Relaxed structures from a DFT study of one NH3 molecule in hydrogenated amorphous silicon carbonitride (SiCN:H) with 39% H (modelled as Si36N22C28H54)

They can include metastable forms, forms that only their symmetry keeps from distorting, and reference structures, such as a clean host or a free molecule. Many lattices were held, and may come from another functional. Learned potentials proposed many of the starting structures, and made any amorphous part.

A cell of the film with one added NH3 (28 C, 57 H, 23 N and 36 Si atoms), relaxed in r2SCAN+rVV10:
144
Lattice="11.5256 -0.1591 -0.205 -0.1579 11.5632 0.3042 -0.2046 0.3051 11.4798" pbc="T T T"
H 8.481 5.012 0.098
C 0.568 6.866 0.23
H 10.516 8.963 0.233
H -0.022 3.519 0.285
C 5.887 3.793 0.273
Si 0.43 8.745 0.306
Si 5.955 1.942 0.37
C 5.542 7.554 0.353
H 8.156 1.103 0.515
H 4.878 4.14 0.535
H 1.554 6.594 0.623
H 5.337 6.531 0.706
Si 10.799 5.58 0.776
H 6.585 4.266 0.974
C 11.446 3.829 1.071
N 2.233 2.065 1.534
H 10.636 3.299 1.599
N 5.713 10.333 1.577
N 1.257 9.408 1.712
Si 2.957 9.659 1.699
H 2.556 4.605 1.776
Si 5.626 8.61 1.936
N 5.641 1.449 1.977
H 9.021 6.111 2.044
H 7.876 8.367 2.072
Si 1.525 3.594 2.156
N 10.027 6.193 2.203
H 10.001 9.036 2.189
H 3.612 7.343 2.292
H 5.006 2.153 2.356
N 3.361 11.143 2.572
H 1.459 6.321 2.666
C 3.901 8.329 2.705
Si 5.095 11.393 2.748
Si 2.493 0.863 2.806
H 7.583 5.351 2.808
N 7.118 8.328 2.756
H 0.035 0.485 2.853
H 4.663 4.794 3.068
C 10.483 8.905 3.164
H 6.714 2.741 3.277
Si 0.648 9.719 3.319
H 8.3 0.943 3.41
H 9.05 3.488 3.639
Si 10.292 7.106 3.646
C 0.741 11.589 3.663
H 9.922 9.535 3.851
N 3.342 1.738 4.091
C 1.222 3.921 4.097
Si 1.499 5.815 4.058
C 6.264 2.864 4.262
Si 7.909 5.507 4.254
H 0.74 0.179 4.437
Si 5.263 4.419 4.379
Si 3.147 8.194 4.446
Si 7.619 8.537 4.388
Si 7.645 0.128 4.472
N 1.489 8.755 4.502
C 5.665 11.308 4.473
Si 5.026 1.436 4.632
C 9.052 3.954 4.641
C 8.745 7.096 4.667
N 2.891 6.473 4.848
N 8.223 10.13 4.868
Si 11.001 4.37 4.957
N 6.337 5.635 4.988
C -0.006 6.404 4.988
Si 2.562 2.977 5.157
N 6.222 8.382 5.341
H 9.067 10.134 5.434
Si 7.674 2.874 5.537
C 4.031 4.063 5.694
H 9.067 6.995 5.712
Si 5.426 9.874 5.717
N 7.781 1.131 5.948
Si 0.743 7.955 5.891
C 3.763 9.201 5.906
H 2.998 9.971 5.979
H 9.971 8.784 6.085
Si 6.049 6.879 6.16
H 11.305 3.852 6.314
Si 3.368 5.627 6.325
H 2.362 11.398 6.294
C 4.888 1.39 6.414
C 10.969 8.87 6.504
H -0.229 10.077 6.677
Si 3.19 0.742 6.945
H 0.999 1.919 6.9
C 2.048 2.244 6.886
Si 5.059 3.163 6.975
N 4.539 6.709 6.976
Si 6.459 0.696 7.052
C 6.901 3.645 7.07
H 7.039 4.724 7.101
H 10.881 5.947 7.204
H 7.127 6.803 7.188
N 1.883 7.788 7.246
Si 3.593 8.12 7.403
C 6.08 10.444 7.359
N 2.321 5.032 7.588
H 10.897 8.591 7.559
H 6.976 9.866 7.624
H 7.299 3.241 8.002
H 1.785 5.684 8.146
H 1.348 7.512 8.071
N 10.909 6.026 8.223
Si 2.552 3.45 8.286
N 4.246 3.095 8.509
H 10.027 6.447 8.515
H 10.892 5.067 8.569
N 6.349 1.309 8.688
Si 4.926 10.287 8.801
H 8.972 11.108 8.838
N 4.168 8.712 8.941
C 3.466 11.547 8.88
H 9.587 1.104 9.245
Si 4.645 1.533 9.166
C 9.049 0.167 9.433
H 0.982 8.889 9.445
H -0.13 10.241 9.618
Si 7.279 0.498 9.894
C 1.987 3.424 10.115
C 0.745 9.755 10.07
H 0.89 3.393 10.198
H 9.354 5.039 10.227
Si 2.208 10.908 10.227
C 6.018 10.57 10.302
H 2.29 4.43 10.458
H 8.866 6.695 10.644
H 0.386 6.898 10.642
H 9.396 11.198 10.553
N 1.654 0.683 10.743
H 5.903 4.45 10.739
H 2.917 7.26 10.677
Si 3.911 8.363 10.661
H 6.478 9.661 10.693
H 0.653 0.65 10.905
C 4.377 1.39 10.973
C 9.154 5.72 11.06
N 7.227 1.523 11.291
Si 2.545 2.024 11.325
H 6.309 7.789 11.325
C 3.297 9.967 11.404
Si 4.763 11.081 11.55

A cell of the film with one added NH3 (28 C, 57 H, 23 N and 36 Si atoms), relaxed in r2SCAN+rVV10:
144
Lattice="11.5256 -0.1591 -0.205 -0.1579 11.5632 0.3042 -0.2046 0.3051 11.4798" pbc="T T T"
H 11.435 3.268 0.108
C 0.637 6.781 0.217
H 8.747 9.945 0.156
H 8.232 1.404 0.297
C 5.823 3.779 0.282
C 5.511 7.511 0.319
Si 0.442 8.655 0.312
H 10.526 8.79 0.281
Si 5.913 1.928 0.351
H 4.838 4.121 0.627
H 1.61 6.505 0.637
Si 10.814 5.531 0.736
H 5.319 6.483 0.661
H 6.575 4.255 0.922
C 11.411 3.773 1.084
N 8.682 10.212 1.134
H 7.78 10.673 1.283
H 9.434 10.876 1.309
N 2.204 2.012 1.52
N 5.688 10.282 1.563
H 10.598 3.293 1.652
N 1.255 9.348 1.708
Si 2.951 9.611 1.686
H 2.526 4.546 1.766
H 9.03 6.306 1.889
Si 5.599 8.539 1.919
N 5.626 1.4 1.953
H 7.813 8.597 2.047
N 10.016 6.184 2.132
Si 1.497 3.537 2.156
H 3.576 7.294 2.276
H 5.022 2.112 2.365
H 9.763 9.179 2.616
N 3.344 11.097 2.556
H 1.459 6.261 2.662
N 7.095 8.237 2.697
C 3.877 8.274 2.694
Si 5.075 11.349 2.736
H 0.023 0.421 2.835
Si 2.473 0.815 2.792
H 7.58 5.271 2.775
H 4.626 4.754 3.056
H 6.695 2.702 3.261
C 10.531 8.828 3.311
Si 0.66 9.653 3.316
H 8.285 0.914 3.403
H 9.048 3.434 3.635
Si 10.292 7.019 3.62
C 0.73 11.528 3.648
N 3.316 1.694 4.073
C 1.203 3.862 4.095
Si 1.485 5.751 4.053
C 6.237 2.825 4.242
Si 7.896 5.458 4.214
Si 7.613 8.49 4.32
H 10.328 9.221 4.309
H 0.723 0.117 4.422
Si 7.613 0.088 4.447
Si 5.243 4.383 4.36
Si 3.127 8.139 4.441
H 9.183 10.263 4.407
N 1.476 8.703 4.524
C 5.634 11.273 4.463
Si 4.995 1.398 4.616
C 9.035 3.904 4.636
C 8.733 7.044 4.62
N 8.225 10.104 4.694
N 2.872 6.423 4.846
Si 10.976 4.323 4.988
N 6.32 5.603 4.952
C -0.02 6.329 4.972
Si 2.542 2.933 5.144
N 6.252 8.366 5.332
Si 7.648 2.834 5.518
C 4.015 4.017 5.678
H 9.059 6.975 5.666
Si 5.412 9.832 5.698
N 7.744 1.091 5.925
Si 0.707 7.874 5.899
C 3.757 9.153 5.888
H 2.993 9.924 5.96
Si 6.06 6.846 6.132
H 9.977 8.92 6.159
H 11.274 3.817 6.349
Si 3.368 5.581 6.314
H 2.327 11.348 6.282
C 4.849 1.348 6.393
C 10.938 8.708 6.626
Si 3.156 0.699 6.928
H 0.968 1.887 6.88
C 2.02 2.204 6.874
N 4.543 6.671 6.949
Si 6.422 0.658 7.018
Si 5.034 3.117 6.962
C 6.872 3.604 7.05
H 7.003 4.684 7.07
H -0.131 9.82 7.127
H 7.132 6.75 7.16
N 1.881 7.727 7.243
C 6.064 10.409 7.338
Si 3.598 8.076 7.382
N 2.318 4.995 7.581
H 10.715 8.165 7.556
H 6.967 9.841 7.6
H 7.277 3.215 7.985
H 1.379 7.607 8.12
H 1.851 5.678 8.161
Si 2.524 3.409 8.275
N 4.215 3.055 8.494
N 6.292 1.277 8.645
H 9.305 1.232 8.697
Si 4.915 10.26 8.783
N 4.162 8.681 8.919
H 8.975 11.046 8.863
C 3.436 11.502 8.864
Si 4.605 1.492 9.146
C 9.02 0.327 9.248
H 0.939 8.856 9.432
H -0.17 10.195 9.649
Si 7.26 0.519 9.842
H 9.648 5.261 9.991
H 9.734 0.194 10.066
C 1.969 3.386 10.109
C 0.715 9.708 10.079
H 0.872 3.387 10.199
Si 2.184 10.862 10.215
C 6.021 10.562 10.286
H 2.304 4.383 10.451
H 0.486 6.807 10.632
H 2.893 7.226 10.628
Si 3.894 8.322 10.631
N 1.631 0.638 10.73
H 5.755 4.437 10.733
H 8.867 6.699 10.659
H 6.473 9.646 10.671
H 0.629 0.611 10.882
C 9.266 5.709 10.916
C 4.352 1.349 10.956
N 7.189 1.565 11.224
Si 2.519 1.981 11.313
H 8.426 5.091 11.253
H 6.285 7.762 11.305
C 3.284 9.926 11.384
Si 4.745 11.045 11.532

A cell of the film with one added NH3 (28 C, 57 H, 23 N and 36 Si atoms), relaxed in r2SCAN+rVV10:
144
Lattice="11.5256 -0.1591 -0.205 -0.1579 11.5632 0.3042 -0.2046 0.3051 11.4798" pbc="T T T"
C 0.507 6.981 0.226
C 5.974 3.807 0.295
C 5.373 7.529 0.341
Si 0.415 8.876 0.341
H 8.274 9.109 0.305
H 10.569 9.212 0.346
Si 5.988 1.956 0.398
H -0.009 3.486 0.361
H 9.033 7.682 0.379
H 8.168 1.063 0.538
H 4.999 4.186 0.63
H 1.495 6.725 0.631
Si 10.802 5.584 0.704
H 5.102 6.526 0.704
H 6.738 4.271 0.931
C -0.035 4.03 1.313
N 2.251 2.118 1.578
N 5.683 10.324 1.613
H 10.679 3.394 1.684
N 1.264 9.484 1.739
Si 2.952 9.724 1.725
H 2.599 4.649 1.848
Si 5.546 8.581 1.909
N 5.676 1.461 2.003
N 9.963 6.218 2.091
Si 1.556 3.644 2.207
H 9.065 5.729 2.153
H 7.591 7.546 2.158
H 3.504 7.398 2.305
H 5.046 2.169 2.382
H 9.769 9.227 2.484
N 3.356 11.198 2.606
H 1.467 6.346 2.681
N 7.014 8.186 2.697
C 3.835 8.369 2.722
Si 2.487 0.912 2.845
Si 5.092 11.415 2.778
H 0.033 0.541 2.851
H 7.569 5.316 2.856
H 4.659 4.854 3.104
C 10.511 8.897 3.218
H 6.697 2.789 3.308
Si 0.645 9.767 3.33
H 8.275 1.019 3.447
Si 10.275 7.083 3.567
H 9.052 3.511 3.685
C 0.722 11.636 3.683
N 3.322 1.787 4.136
C 1.219 3.961 4.143
Si 1.485 5.85 4.079
H 9.071 10.371 4.084
H 10.219 9.273 4.2
C 6.25 2.913 4.294
Si 7.894 5.522 4.303
Si 7.583 8.553 4.282
Si 5.255 4.473 4.414
H 0.701 0.231 4.453
Si 7.606 0.167 4.469
Si 3.101 8.242 4.463
N 1.442 8.803 4.54
C 5.626 11.365 4.513
C 8.73 7.127 4.588
N 8.203 10.18 4.572
Si 5.002 1.487 4.669
C 9.048 3.978 4.688
N 2.861 6.523 4.881
Si 10.99 4.421 5.02
N 6.327 5.692 5.025
C -0.041 6.432 4.965
Si 2.553 3.034 5.2
N 6.269 8.475 5.364
Si 7.664 2.893 5.568
H 9.09 7.123 5.625
C 4.027 4.117 5.729
Si 5.402 9.925 5.736
Si 0.671 7.976 5.905
C 3.738 9.255 5.904
N 7.756 1.147 5.966
H 2.989 10.043 5.962
H 9.977 9.109 6.087
Si 6.057 6.962 6.179
H 2.333 11.462 6.339
H 11.297 3.952 6.392
Si 3.371 5.685 6.35
C 4.871 1.444 6.451
C 10.897 8.83 6.601
C 2.04 2.321 6.935
Si 3.169 0.811 6.981
H 0.989 2.005 6.957
Si 5.058 3.213 7.01
N 4.532 6.795 6.974
Si 6.439 0.732 7.079
C 6.901 3.678 7.098
H 7.047 4.756 7.117
H 7.127 6.87 7.21
H -0.14 9.91 7.151
N 1.839 7.824 7.251
Si 3.555 8.185 7.4
C 6.042 10.485 7.385
H 10.598 8.274 7.502
N 2.349 5.103 7.642
H 6.928 9.896 7.657
H 7.298 3.281 8.033
H 1.335 7.71 8.128
H 1.91 5.791 8.238
Si 2.567 3.519 8.338
N 4.259 3.149 8.55
N 6.346 1.339 8.719
Si 4.876 10.341 8.82
N 4.089 8.781 8.943
H 8.955 11.075 8.851
C 3.442 11.619 8.912
H 9.529 1.118 9.166
Si 4.646 1.581 9.201
C 9.033 0.173 9.417
H 0.956 8.997 9.465
H -0.163 10.341 9.639
Si 7.266 0.491 9.906
H 9.863 5.084 9.98
C 0.714 9.859 10.091
C 2.031 3.513 10.175
H 0.936 3.539 10.273
C 5.973 10.587 10.315
Si 2.185 11.001 10.255
H 8.731 8.783 10.438
H 2.391 4.504 10.508
H 8.692 6.295 10.526
H 9.426 11.271 10.549
H 0.371 7.039 10.634
H 2.747 7.374 10.613
H 5.921 4.451 10.744
Si 3.803 8.418 10.654
H 6.386 9.64 10.666
N 1.643 0.777 10.773
H 0.638 0.775 10.914
C 9.332 5.474 10.86
C 4.385 1.433 11.01
H 8.674 4.666 11.204
N 7.24 1.499 11.316
H 6.142 7.726 11.328
N 8.2 8.54 11.274
Si 2.562 2.093 11.369
C 3.258 10.037 11.421
Si 4.749 11.11 11.579

A cell of the film (28 C, 54 H, 22 N and 36 Si atoms), relaxed in r2SCAN+rVV10:
140
Lattice="11.5256 -0.1591 -0.205 -0.1579 11.5632 0.3042 -0.2046 0.3051 11.4798" pbc="T T T"
C 0.596 6.875 0.228
H 10.507 8.945 0.229
H -0.046 3.5 0.299
C 5.906 3.79 0.261
Si 0.426 8.753 0.305
Si 5.953 1.938 0.368
C 5.521 7.553 0.352
H 8.153 1.093 0.511
H 4.916 4.154 0.569
H 1.578 6.616 0.641
Si 10.808 5.586 0.747
H 5.312 6.531 0.705
H 6.646 4.261 0.92
C 11.439 3.834 1.074
N 2.223 2.063 1.537
H 10.624 3.333 1.621
N 5.696 10.331 1.575
N 1.243 9.415 1.715
Si 2.943 9.663 1.7
H 2.552 4.597 1.781
Si 5.606 8.609 1.937
N 5.631 1.449 1.975
H 9.001 6.154 1.972
H 7.858 8.398 2.064
Si 1.516 3.592 2.161
N 10.005 6.206 2.155
H 9.993 9.049 2.166
H 3.591 7.345 2.293
H 4.996 2.154 2.351
N 3.348 11.145 2.573
H 1.477 6.31 2.655
C 3.881 8.33 2.707
N 7.103 8.332 2.75
Si 5.083 11.395 2.746
Si 2.48 0.863 2.81
H 7.571 5.339 2.801
H 0.022 0.491 2.861
H 4.648 4.793 3.066
C 10.463 8.909 3.146
H 6.703 2.74 3.275
Si 0.629 9.722 3.323
H 8.286 0.944 3.405
H 9.05 3.489 3.643
Si 10.272 7.105 3.612
C 0.727 11.591 3.668
H 9.894 9.534 3.831
Si 1.488 5.809 4.049
N 3.331 1.737 4.093
C 1.213 3.918 4.104
Si 7.898 5.505 4.245
C 6.254 2.863 4.259
H 0.728 0.178 4.443
Si 5.254 4.419 4.374
Si 3.123 8.199 4.448
Si 7.607 8.536 4.382
Si 7.632 0.13 4.467
N 1.462 8.758 4.511
C 5.653 11.308 4.47
Si 5.015 1.436 4.63
C 9.042 3.956 4.645
C 8.735 7.096 4.651
N 2.866 6.48 4.859
N 8.21 10.132 4.862
Si 10.981 4.389 4.981
N 6.326 5.636 4.981
C -0.025 6.403 4.952
Si 2.551 2.978 5.156
N 6.209 8.382 5.335
H 9.049 10.14 5.436
Si 7.664 2.875 5.535
C 4.022 4.062 5.689
H 9.074 6.994 5.689
Si 5.415 9.874 5.712
N 7.769 1.131 5.943
Si 0.718 7.921 5.887
C 3.749 9.205 5.903
H 9.99 8.835 6.021
H 2.985 9.976 5.981
Si 6.041 6.879 6.154
H 11.286 3.905 6.349
Si 3.362 5.624 6.323
H 2.344 11.402 6.299
C 4.877 1.39 6.413
C 10.934 8.778 6.55
Si 3.178 0.748 6.945
H 0.989 1.93 6.905
C 2.039 2.252 6.89
H -0.208 9.946 6.947
Si 6.45 0.695 7.049
Si 5.051 3.163 6.973
N 4.529 6.711 6.97
C 6.889 3.644 7.067
H 7.027 4.723 7.098
H 7.118 6.803 7.181
N 1.869 7.776 7.245
Si 3.587 8.121 7.395
C 6.067 10.443 7.355
H 10.71 8.322 7.523
N 2.323 5.035 7.596
H 6.961 9.863 7.621
H 7.289 3.242 7.999
H 1.355 7.656 8.115
H 1.878 5.722 8.19
Si 2.548 3.453 8.293
N 4.242 3.094 8.509
N 6.342 1.305 8.687
Si 4.912 10.289 8.797
H 8.96 11.095 8.836
N 4.148 8.716 8.936
C 3.455 11.55 8.879
H 9.579 1.09 9.244
Si 4.64 1.533 9.165
C 9.039 0.154 9.43
H 0.967 8.912 9.44
H -0.15 10.256 9.619
Si 7.27 0.489 9.891
H 9.652 5.316 9.999
C 1.997 3.437 10.126
C 0.728 9.773 10.068
H 0.9 3.443 10.213
Si 2.198 10.919 10.226
C 6.003 10.564 10.299
H 2.335 4.433 10.465
H 0.442 6.896 10.644
H 9.383 11.182 10.551
N 1.645 0.694 10.741
H 5.876 4.432 10.713
H 8.832 6.724 10.687
H 2.904 7.262 10.665
Si 3.896 8.367 10.656
H 6.461 9.654 10.689
H 0.642 0.669 10.895
C 9.259 5.742 10.93
C 4.37 1.391 10.972
N 7.219 1.509 11.291
Si 2.54 2.03 11.329
H 8.44 5.093 11.259
H 6.289 7.785 11.328
C 3.28 9.97 11.402
Si 4.75 11.081 11.548

A cell of the film with one added NH3 (28 C, 57 H, 23 N and 36 Si atoms), relaxed in r2SCAN+rVV10:
144
Lattice="11.5422 -0.4428 -0.017 -0.4551 11.1188 -0.7802 -0.0184 -0.7588 11.5805" pbc="T T T"
H 0.42 0.935 -0.058
Si 1.506 5.24 0.015
Si 5.446 7.417 -0.042
Si 2.536 2.308 0.071
N 11.333 4.26 0.101
Si 4.753 4.512 0.25
H 2.966 7.908 0.191
H 4.448 0.845 0.357
H 7.957 10.071 0.364
N 5.627 3.055 0.566
H 6.018 8.642 0.557
H 1.513 6.547 0.73
Si 11.223 2.675 0.814
C 2.823 4.083 0.801
H 3.004 0.016 0.926
H 9.789 2.282 0.93
C 3.544 0.972 0.961
H 10.726 10.508 1.016
Si 7.713 5.463 1.102
C 5.794 5.914 1.06
N 7.696 10.362 1.304
H 8.403 7.746 1.443
H 1.388 0.041 1.908
H 7.406 -0.06 2.009
Si 6.245 3.108 2.145
H 9.604 6.659 2.081
C 8.523 6.846 2.065
N 7.775 3.992 2.156
H 4.493 9.236 2.168
H 0.083 10.294 2.404
H 8.953 -0.296 2.516
C 0.475 0.023 2.497
C 0.461 3.177 2.491
Si 2.197 3.85 2.577
H 6.979 9.113 2.566
H 2.928 10.273 2.591
Si 4.048 1.321 2.72
N 5.893 1.584 2.909
H 9.498 1.663 2.947
Si 5.507 5.798 2.957
H -0.133 3.883 3.083
N 5.176 4.108 3.076
H 10.362 4.993 3.149
H 1.228 5.883 3.163
N 6.612 8.491 3.32
Si 0.146 1.612 3.434
N 3.122 2.657 3.425
Si 4.908 8.623 3.444
N 2.001 5.329 3.537
N 4.322 6.984 3.524
N 9.979 1.231 3.74
Si 7.761 7.28 3.727
N 3.568 0.067 3.767
Si 8.116 4.401 3.885
H -0.056 7.565 4.028
H 7.234 10.391 3.966
C 9.896 4.984 4.142
H 10.436 9.691 4.116
C 6.875 5.777 4.289
Si 4.306 3.384 4.433
Si 3.118 6.217 4.509
Si 6.523 1.609 4.584
H 0.868 1.651 4.721
H 10.393 4.194 4.719
N 9 7.664 4.849
N 4.255 9.552 4.787
Si 10.382 6.635 4.899
C 7.872 2.914 4.974
C 11.052 9.829 5.006
C 7.598 0.238 5.227
Si 9.054 1.393 5.177
H 9.048 8.576 5.278
H -0.011 9.323 5.271
Si 4.054 0.089 5.406
C 4.074 4.918 5.426
H 0.783 -0.165 5.547
C 4.965 1.876 5.516
N 2.547 7.385 5.723
Si 5.793 5.646 5.862
H 6.356 8.048 5.942
Si 3.939 8.448 6.133
H 11.169 1.618 6.237
H 1.028 4.496 6.191
H 7.255 0.067 6.256
H 2.996 0.16 6.444
C 5.558 7.456 6.414
C 10.207 1.245 6.637
H 7.871 9.696 6.591
C 11.01 6.645 6.669
Si 7.878 3.464 6.787
Si 1.326 6.848 6.924
C 1.472 5.02 7.048
H 10.725 7.656 7.008
Si 3.284 4.741 7.056
Si 10.673 -0.464 7.236
Si 5.175 2.666 7.183
N 9.498 3.949 7.278
C 6.291 4.328 7.268
C 8.718 9.861 7.263
H 7.769 2.137 7.476
H 5.715 7.551 7.492
C 3.728 9.521 7.645
H 4.45 10.344 7.557
N 3.621 3.188 7.698
H 8.953 8.913 7.758
H 2.731 9.952 7.761
Si 9.999 5.524 7.857
H 7.956 6.764 7.894
H 1.408 -0.294 7.955
Si 10.12 2.447 8.038
H 5.697 1.715 8.204
N 4.066 5.806 8.241
C 0.51 -0.039 8.536
N 8.683 6.393 8.502
N 1.814 7.331 8.538
H -0.119 10.245 8.45
N 0.254 2.855 8.631
H 3.961 8.964 8.556
Si 0.799 4.485 8.708
H 8.827 -0.559 8.819
Si 5.519 5.065 8.915
H 1.421 8.163 8.964
H 3.446 0.924 9.321
Si 3.374 3.314 9.402
C 10.905 5.032 9.36
Si 2.924 6.322 9.443
H 6.248 7.327 9.384
Si 0.954 1.493 9.485
H 8.214 2.4 9.73
C 9.308 2.357 9.714
C 2.812 1.652 9.831
C 2.15 4.665 9.885
H -0.227 6.346 9.907
C 6.352 6.38 9.942
N 4.864 3.906 10.094
H 9.623 1.442 10.233
Si 8.168 6.215 10.151
Si 10.009 3.918 10.571
H 3.843 8.216 10.711
H 8.734 7.377 10.901
C 3.677 7.152 10.952
N 8.546 4.764 11.112
C 0.651 1.232 11.355
H 6.116 1.911 11.357

A cell of the film with one added NH3 (28 C, 57 H, 23 N and 36 Si atoms), relaxed in r2SCAN+rVV10:
144
Lattice="11.5422 -0.4428 -0.017 -0.4551 11.1188 -0.7802 -0.0184 -0.7588 11.5805" pbc="T T T"
H 5.971 2.463 -0.153
H 0.416 0.95 -0.06
N 7.208 0.424 0.031
H 8.059 0.988 0.024
Si 1.504 5.254 0.02
Si 5.459 7.427 -0.042
Si 2.533 2.323 0.076
N 11.33 4.272 0.107
Si 4.758 4.517 0.246
H 2.982 7.941 0.194
H 4.45 0.851 0.351
H 6.064 8.656 0.549
N 5.633 3.081 0.58
H 1.512 6.564 0.73
Si 11.217 2.686 0.82
C 2.814 4.096 0.807
H 3.007 0.034 0.927
H 9.782 2.291 0.925
H 6.89 0.393 1.004
C 3.549 0.989 0.96
H 10.712 10.467 1.007
Si 7.714 5.466 1.098
C 5.797 5.924 1.064
H 8.424 7.749 1.421
H 1.376 0.03 1.845
H 9.607 6.665 2.08
C 8.526 6.858 2.059
Si 6.247 3.121 2.151
N 7.777 4.008 2.158
H 4.499 9.244 2.165
H 0.118 10.276 2.372
C 0.481 0 2.46
C 0.446 3.166 2.502
Si 2.184 3.854 2.585
H 6.945 9.099 2.563
H 2.894 10.297 2.592
Si 4.053 1.338 2.717
H 9.407 1.092 2.901
N 5.898 1.593 2.911
Si 5.512 5.804 2.962
H -0.156 3.854 3.107
N 5.188 4.119 3.093
H 10.374 5.003 3.151
H 1.221 5.892 3.174
N 6.611 8.501 3.318
Si 0.131 1.574 3.413
N 3.126 2.671 3.427
Si 4.891 8.632 3.447
N 1.995 5.337 3.545
N 4.324 6.992 3.527
Si 7.777 7.286 3.727
N 3.579 0.081 3.766
N 9.975 1.071 3.75
Si 8.127 4.407 3.883
H -0.041 7.577 4.029
H 7.215 10.386 4.017
C 9.903 5.001 4.142
H 10.493 9.684 4.12
C 6.883 5.794 4.291
Si 4.307 3.396 4.438
Si 3.117 6.225 4.514
Si 6.527 1.621 4.584
H 0.854 1.632 4.698
H 10.399 4.214 4.726
N 9.015 7.687 4.837
N 4.256 9.563 4.788
Si 10.394 6.651 4.898
C 7.888 2.916 4.967
C 11.09 9.831 5.02
C 7.585 0.247 5.247
Si 9.061 1.373 5.168
H 9.062 8.599 5.267
H 0.027 9.331 5.309
Si 4.058 0.105 5.406
C 4.077 4.932 5.431
C 4.969 1.891 5.517
H 0.823 -0.163 5.567
N 2.551 7.398 5.726
Si 5.798 5.658 5.866
H 6.362 8.063 5.944
Si 3.943 8.461 6.139
H 11.181 1.634 6.225
H 1.032 4.515 6.196
H 7.24 0.106 6.28
H 3.001 0.173 6.444
C 5.564 7.47 6.414
C 10.219 1.26 6.628
H 7.883 9.71 6.579
C 11.014 6.66 6.671
Si 7.887 3.47 6.781
Si 1.33 6.864 6.931
H 10.727 7.669 7.012
Si 3.288 4.755 7.06
C 1.477 5.038 7.053
Si 10.689 -0.45 7.23
Si 5.179 2.676 7.186
N 9.505 3.961 7.273
C 6.299 4.338 7.266
C 8.728 9.878 7.252
H 7.778 2.147 7.477
H 5.722 7.567 7.492
C 3.735 9.537 7.647
H 4.459 10.359 7.561
N 3.625 3.202 7.701
H 8.963 8.93 7.75
H 2.739 9.971 7.761
Si 10.002 5.535 7.856
H 7.957 6.774 7.893
H 1.415 -0.287 7.973
Si 10.127 2.46 8.032
H 5.702 1.728 8.207
N 4.073 5.82 8.244
C 0.513 -0.024 8.544
N 8.687 6.405 8.499
N 1.82 7.347 8.545
H -0.127 10.265 8.461
N 0.261 2.871 8.63
H 3.968 8.986 8.561
Si 0.802 4.501 8.712
H 8.831 -0.542 8.804
Si 5.524 5.074 8.915
H 1.449 8.194 8.961
H 3.45 0.939 9.331
Si 3.374 3.329 9.405
C 10.906 5.045 9.362
Si 2.933 6.337 9.449
H 6.251 7.336 9.381
Si 0.956 1.509 9.489
H 8.223 2.382 9.742
C 9.318 2.363 9.711
C 2.813 1.669 9.836
C 2.153 4.683 9.89
H -0.228 6.359 9.908
C 6.359 6.391 9.941
N 4.862 3.923 10.094
Si 8.176 6.227 10.149
H 9.66 1.451 10.218
Si 10.011 3.926 10.57
H 7.015 9.835 10.583
H 3.864 8.237 10.704
H 8.731 7.394 10.9
C 3.694 7.176 10.956
N 8.549 4.775 11.111
C 0.648 1.248 11.359
